Relaxed structures from a DFT study of Ni2Si (Pnma)

They can include metastable forms and reference structures, such as a clean host or a free molecule. Learned potentials proposed many of the starting structures, and made any amorphous part.

A crystal (Ni2Si), relaxed in rev-vdW-DF2:
{"group": "Pnma", "cell": {"a": 5.016, "b": 3.715, "c": 7.04}, "sites": [["Ni", "4c", 0.0402, 0.75, 0.2035], ["Ni", "4c", 0.169, 0.75, 0.5607], ["Si", "4c", 0.2141, 0.75, 0.8857]]}

A crystal (Ni2Si), relaxed in r2SCAN+rVV10:
{"group": "Pnma", "cell": {"a": 4.91, "b": 3.691, "c": 6.995}, "sites": [["Ni", "4c", 0.0428, 0.75, 0.2069], ["Ni", "4c", 0.1712, 0.75, 0.5601], ["Si", "4c", 0.2085, 0.75, 0.8861]]}

A crystal (Ni2Si), relaxed in optB88-vdW:
{"group": "Pnma", "cell": {"a": 5.115, "b": 3.711, "c": 7.041}, "sites": [["Ni", "4c", 0.0386, 0.75, 0.1986], ["Ni", "4c", 0.1655, 0.75, 0.5609], ["Si", "4c", 0.2206, 0.75, 0.8842]]}

A crystal (Ni2Si), relaxed in RPBE:
{"group": "Pnma", "cell": {"a": 5.072, "b": 3.756, "c": 7.123}, "sites": [["Ni", "4c", 0.0403, 0.75, 0.203], ["Ni", "4c", 0.169, 0.75, 0.5603], ["Si", "4c", 0.2142, 0.75, 0.885]]}
